Relaxed structures from a DFT study of CHF3 adsorbed on AlN(0001), with NH2 on three in four of the top Al atoms and NH3 on the rest

They can include metastable forms and reference structures, such as a clean host or a free molecule. Learned potentials proposed many of the starting structures, and made any amorphous part.

A slab (Al48CF3H37N60), relaxed in r2SCAN+rVV10 with the first 57 atoms held:
149
Lattice="10.7517 0 0 -5.3759 9.3113 0 0 0 29" pbc="T T F"
H 1.787 0.009 5
H -0.886 1.552 5
H 1.786 3.095 5
H 7.163 3.113 5
H 4.49 4.656 5
H 1.787 6.216 5
H 7.163 6.199 5
H -0.885 7.759 5
H 1.787 9.303 5
N 7.169 0.002 6.022
N 4.48 1.552 6.023
N 9.854 1.552 6.022
N 1.793 3.106 6.022
N 7.169 3.103 6.022
N -0.896 4.656 6.023
N 4.478 4.656 6.022
N -3.583 6.209 6.023
N 1.793 6.206 6.022
N -0.897 7.76 6.023
N 4.48 7.759 6.023
N -3.583 9.31 6.023
Al 3.621 0.063 6.587
Al 0.896 1.552 6.617
Al 6.199 1.552 6.587
Al 3.62 3.041 6.587
Al -1.755 3.167 6.587
Al 0.823 4.656 6.587
Al 6.272 4.656 6.617
Al -1.755 6.144 6.587
Al 3.62 6.271 6.587
Al 0.896 7.76 6.617
Al 6.199 7.759 6.587
Al 3.621 9.248 6.587
N 3.584 0 8.482
N 8.96 0 8.482
N 0.896 1.552 8.482
N 6.272 1.552 8.482
N -1.792 3.104 8.482
N 3.584 3.104 8.482
N 0.896 4.656 8.482
N 6.272 4.656 8.482
N -1.792 6.207 8.482
N 3.584 6.207 8.482
N -4.48 7.759 8.482
N 0.896 7.759 8.482
Al 1.792 0 9.07
Al 7.168 0 9.07
Al -0.896 1.552 9.07
Al 4.48 1.552 9.07
Al 1.792 3.104 9.07
Al 7.168 3.104 9.07
Al -0.896 4.656 9.07
Al 4.48 4.656 9.07
Al -3.584 6.207 9.07
Al 1.792 6.207 9.07
Al -0.896 7.759 9.07
Al 4.48 7.759 9.07
N 1.79 0.006 10.946
N 7.162 6.203 10.946
N -0.889 7.756 10.945
N -0.893 1.549 10.952
N 4.481 1.554 10.958
N 1.786 3.103 10.951
N 7.169 3.109 10.951
N -0.895 4.654 10.958
N 4.484 4.652 10.95
N 1.794 6.212 10.951
N 4.478 7.758 10.958
N 1.788 9.309 10.951
Al 8.953 0.003 11.567
Al 0.895 1.553 11.581
Al 6.28 1.556 11.565
Al 3.575 3.108 11.565
Al 8.96 3.097 11.568
Al 0.902 4.661 11.566
Al 6.27 4.654 11.583
Al -1.798 6.211 11.554
Al 3.585 6.198 11.567
Al -4.474 7.762 11.554
Al 0.898 7.759 11.583
Al -1.792 9.303 11.551
N 6.277 1.563 13.448
N 3.564 3.1 13.449
N -1.804 6.211 13.428
N -4.47 7.768 13.43
N -1.79 9.298 13.427
N 0.896 1.552 13.46
N -1.783 3.095 13.453
N 0.901 4.674 13.451
N 6.269 4.654 13.462
N 3.597 6.192 13.452
N 0.898 7.759 13.462
N 3.572 9.307 13.452
Al 4.477 1.546 13.958
Al -0.899 4.664 13.972
Al 4.488 7.756 13.97
Al 1.802 0.004 14.058
Al 7.155 0.005 14.091
Al 9.859 1.537 14.089
Al 1.768 3.111 14.083
Al 7.178 3.112 14.091
Al 4.484 4.631 14.088
Al 1.809 6.223 14.086
Al 7.16 6.212 14.064
Al -0.896 7.749 14.064
N 1.864 0.072 15.933
N 7.004 0.052 15.933
N 9.893 1.373 15.933
N 4.421 1.459 15.885
N 1.576 3.155 15.923
N 7.295 3.212 15.934
N 4.529 4.441 15.928
N -0.941 4.746 15.903
N 7.045 6.232 15.926
N 1.948 6.355 15.927
N -0.86 7.636 15.925
N 4.569 7.741 15.902
H 3.521 1.011 16.145
H 1.002 0.537 16.224
H 5.207 0.875 16.199
H -1.839 4.354 16.214
H 7.048 5.263 16.242
H -0.873 5.748 16.179
H 5.399 7.18 16.183
H 4.673 8.713 16.221
H 4.507 2.403 16.271
H -0.164 4.19 16.272
H 3.694 7.344 16.261
H -0.04 8.141 16.256
H -3.589 8.456 16.34
H 7.16 0.909 16.441
H 9.05 1.092 16.413
H 7.956 2.631 16.427
H 1.797 4.015 16.404
H 3.689 4.163 16.415
H 2.593 5.734 16.396
H -2.905 6.636 16.396
H -1.634 8.096 16.391
H -0.366 2.077 16.467
H 1.879 2.381 16.499
H 6.441 3.305 16.468
H 5.051 5.077 16.515
H 1.129 6.477 16.508
H 1.955 8.57 16.469
H 2.699 0.481 18.225
F 3.339 2.313 18.732
F 4.591 0.544 18.901
C 3.325 0.986 18.965
F 2.875 0.789 20.208

A slab (Al48CF3H37N60), relaxed in r2SCAN+rVV10 with the first 57 atoms held:
149
Lattice="10.7517 0 0 -5.3759 9.3113 0 0 0 29" pbc="T T F"
H 1.787 0.009 5
H -0.886 1.552 5
H 1.786 3.095 5
H 7.163 3.113 5
H 4.49 4.656 5
H 1.787 6.216 5
H 7.163 6.199 5
H -0.885 7.759 5
H 1.787 9.303 5
N 7.169 0.002 6.022
N 4.48 1.552 6.023
N 9.854 1.552 6.022
N 1.793 3.106 6.022
N 7.169 3.103 6.022
N -0.896 4.656 6.023
N 4.478 4.656 6.022
N -3.583 6.209 6.023
N 1.793 6.206 6.022
N -0.897 7.76 6.023
N 4.48 7.759 6.023
N -3.583 9.31 6.023
Al 3.621 0.063 6.587
Al 0.896 1.552 6.617
Al 6.199 1.552 6.587
Al 3.62 3.041 6.587
Al -1.755 3.167 6.587
Al 0.823 4.656 6.587
Al 6.272 4.656 6.617
Al -1.755 6.144 6.587
Al 3.62 6.271 6.587
Al 0.896 7.76 6.617
Al 6.199 7.759 6.587
Al 3.621 9.248 6.587
N 3.584 0 8.482
N 8.96 0 8.482
N 0.896 1.552 8.482
N 6.272 1.552 8.482
N -1.792 3.104 8.482
N 3.584 3.104 8.482
N 0.896 4.656 8.482
N 6.272 4.656 8.482
N -1.792 6.207 8.482
N 3.584 6.207 8.482
N -4.48 7.759 8.482
N 0.896 7.759 8.482
Al 1.792 0 9.07
Al 7.168 0 9.07
Al -0.896 1.552 9.07
Al 4.48 1.552 9.07
Al 1.792 3.104 9.07
Al 7.168 3.104 9.07
Al -0.896 4.656 9.07
Al 4.48 4.656 9.07
Al -3.584 6.207 9.07
Al 1.792 6.207 9.07
Al -0.896 7.759 9.07
Al 4.48 7.759 9.07
N 1.79 0.006 10.946
N 7.162 6.203 10.946
N -0.889 7.757 10.946
N -0.893 1.549 10.952
N 4.481 1.554 10.958
N 1.786 3.103 10.951
N 7.169 3.109 10.951
N -0.895 4.654 10.958
N 4.484 4.652 10.95
N 1.794 6.212 10.951
N 4.478 7.759 10.958
N 1.788 9.309 10.951
Al 8.954 0.003 11.567
Al 0.895 1.553 11.581
Al 6.28 1.556 11.565
Al 3.575 3.108 11.565
Al 8.96 3.097 11.568
Al 0.902 4.662 11.566
Al 6.271 4.654 11.583
Al -1.798 6.211 11.554
Al 3.585 6.199 11.567
Al -4.474 7.762 11.554
Al 0.898 7.759 11.583
Al -1.793 9.303 11.552
N 6.277 1.564 13.448
N 3.564 3.1 13.449
N -1.804 6.212 13.428
N -4.47 7.768 13.43
N -1.79 9.299 13.427
N 0.897 1.553 13.46
N -1.783 3.095 13.453
N 0.901 4.675 13.451
N 6.27 4.654 13.462
N 3.597 6.192 13.451
N 0.898 7.759 13.462
N 3.573 9.307 13.451
Al 4.477 1.547 13.958
Al -0.899 4.664 13.972
Al 4.488 7.757 13.97
Al 1.802 0.005 14.06
Al 7.155 0.005 14.091
Al 9.859 1.537 14.089
Al 1.768 3.111 14.082
Al 7.178 3.112 14.091
Al 4.485 4.631 14.088
Al 1.809 6.224 14.086
Al 7.16 6.212 14.064
Al -0.896 7.749 14.064
N 1.865 0.075 15.934
N 7.005 0.053 15.933
N 9.892 1.374 15.933
N 4.423 1.46 15.884
N 1.575 3.154 15.923
N 7.296 3.213 15.934
N 4.53 4.441 15.928
N -0.939 4.746 15.903
N 7.045 6.232 15.926
N 1.949 6.354 15.928
N -0.86 7.636 15.925
N 4.569 7.742 15.902
H 3.522 1.011 16.143
H 1 0.537 16.223
H 5.208 0.875 16.198
H -1.837 4.354 16.215
H 7.05 5.263 16.241
H -0.871 5.749 16.178
H 5.4 7.18 16.182
H 4.673 8.713 16.221
H 4.508 2.403 16.27
H -0.163 4.19 16.271
H 3.695 7.345 16.261
H -0.038 8.139 16.257
H -3.584 8.461 16.345
H 7.161 0.91 16.441
H 9.05 1.092 16.413
H 7.956 2.631 16.427
H 1.799 4.013 16.407
H 3.69 4.162 16.414
H 2.595 5.733 16.395
H -2.907 6.638 16.397
H -1.632 8.095 16.395
H -0.366 2.077 16.467
H 1.878 2.378 16.495
H 6.441 3.306 16.468
H 5.051 5.076 16.516
H 1.13 6.475 16.509
H 1.955 8.57 16.469
H 2.693 0.551 18.232
F 3.358 2.375 18.736
F 4.578 0.587 18.924
C 3.32 1.05 18.976
F 2.857 0.867 20.216

A slab (Al48CF3H37N60), relaxed in r2SCAN+rVV10 with the first 57 atoms held:
149
Lattice="10.7517 0 0 -5.3759 9.3113 0 0 0 29" pbc="T T F"
H 1.787 0.009 5
H -0.886 1.552 5
H 1.786 3.095 5
H 7.163 3.113 5
H 4.49 4.656 5
H 1.787 6.216 5
H 7.163 6.199 5
H -0.885 7.759 5
H 1.787 9.303 5
N 7.169 0.002 6.022
N 4.48 1.552 6.023
N 9.854 1.552 6.022
N 1.793 3.106 6.022
N 7.169 3.103 6.022
N -0.896 4.656 6.023
N 4.478 4.656 6.022
N -3.583 6.209 6.023
N 1.793 6.206 6.022
N -0.897 7.76 6.023
N 4.48 7.759 6.023
N -3.583 9.31 6.023
Al 3.621 0.063 6.587
Al 0.896 1.552 6.617
Al 6.199 1.552 6.587
Al 3.62 3.041 6.587
Al -1.755 3.167 6.587
Al 0.823 4.656 6.587
Al 6.272 4.656 6.617
Al -1.755 6.144 6.587
Al 3.62 6.271 6.587
Al 0.896 7.76 6.617
Al 6.199 7.759 6.587
Al 3.621 9.248 6.587
N 3.584 0 8.482
N 8.96 0 8.482
N 0.896 1.552 8.482
N 6.272 1.552 8.482
N -1.792 3.104 8.482
N 3.584 3.104 8.482
N 0.896 4.656 8.482
N 6.272 4.656 8.482
N -1.792 6.207 8.482
N 3.584 6.207 8.482
N -4.48 7.759 8.482
N 0.896 7.759 8.482
Al 1.792 0 9.07
Al 7.168 0 9.07
Al -0.896 1.552 9.07
Al 4.48 1.552 9.07
Al 1.792 3.104 9.07
Al 7.168 3.104 9.07
Al -0.896 4.656 9.07
Al 4.48 4.656 9.07
Al -3.584 6.207 9.07
Al 1.792 6.207 9.07
Al -0.896 7.759 9.07
Al 4.48 7.759 9.07
N 1.791 0.006 10.946
N 7.162 6.203 10.946
N -0.889 7.757 10.946
N -0.893 1.549 10.952
N 4.481 1.553 10.958
N 1.787 3.103 10.951
N 7.169 3.108 10.952
N -0.895 4.654 10.957
N 4.484 4.652 10.95
N 1.794 6.213 10.95
N 4.478 7.759 10.958
N 1.788 9.31 10.952
Al 8.954 0.003 11.568
Al 0.895 1.553 11.581
Al 6.279 1.556 11.566
Al 3.576 3.108 11.564
Al 8.96 3.097 11.568
Al 0.902 4.662 11.564
Al 6.271 4.654 11.583
Al -1.798 6.211 11.553
Al 3.585 6.199 11.567
Al -4.474 7.762 11.554
Al 0.898 7.759 11.582
Al -1.793 9.304 11.553
N 3.565 3.1 13.448
N 0.9 4.677 13.447
N -1.804 6.211 13.428
N -4.47 7.768 13.43
N -1.79 9.299 13.429
N 0.897 1.553 13.46
N 6.276 1.563 13.45
N -1.782 3.095 13.453
N 6.27 4.654 13.462
N 3.597 6.192 13.451
N 0.898 7.759 13.461
N 3.573 9.307 13.453
Al 4.475 1.547 13.964
Al -0.899 4.664 13.971
Al 4.488 7.756 13.971
Al 1.802 0.005 14.061
Al 7.155 0.005 14.09
Al 9.86 1.538 14.092
Al 1.768 3.115 14.076
Al 7.179 3.112 14.092
Al 4.485 4.631 14.087
Al 1.809 6.223 14.084
Al 7.16 6.211 14.064
Al -0.896 7.748 14.064
N 1.859 0.073 15.935
N 7.002 0.05 15.934
N 9.89 1.372 15.936
N 4.426 1.458 15.895
N 1.574 3.143 15.912
N 7.298 3.209 15.934
N 4.531 4.437 15.927
N -0.934 4.743 15.902
N 7.045 6.228 15.926
N 1.949 6.352 15.927
N -0.858 7.635 15.925
N 4.568 7.733 15.903
H 0.984 0.519 16.22
H 5.219 0.875 16.197
H 3.53 1.009 16.164
H -1.83 4.351 16.217
H 7.052 5.258 16.239
H -0.866 5.745 16.179
H 5.402 7.173 16.181
H 4.669 8.702 16.228
H 4.513 2.402 16.28
H -0.156 4.186 16.266
H 3.695 7.33 16.258
H -0.035 8.138 16.25
H 7.18 0.909 16.432
H 9.054 1.076 16.416
H 7.966 2.634 16.426
H 1.811 3.969 16.441
H 3.691 4.157 16.412
H 2.584 5.716 16.388
H -2.907 6.635 16.399
H -1.629 8.095 16.394
H -3.574 8.46 16.35
H -0.37 2.066 16.484
H 1.838 2.331 16.45
H 6.447 3.302 16.473
H 5.05 5.074 16.515
H 1.126 6.468 16.503
H 1.963 8.568 16.463
H 2.463 0.752 18.261
F 3.22 2.555 18.724
C 2.39 1.536 19.02
F 1.142 2.024 19.067
F 2.71 1.082 20.235
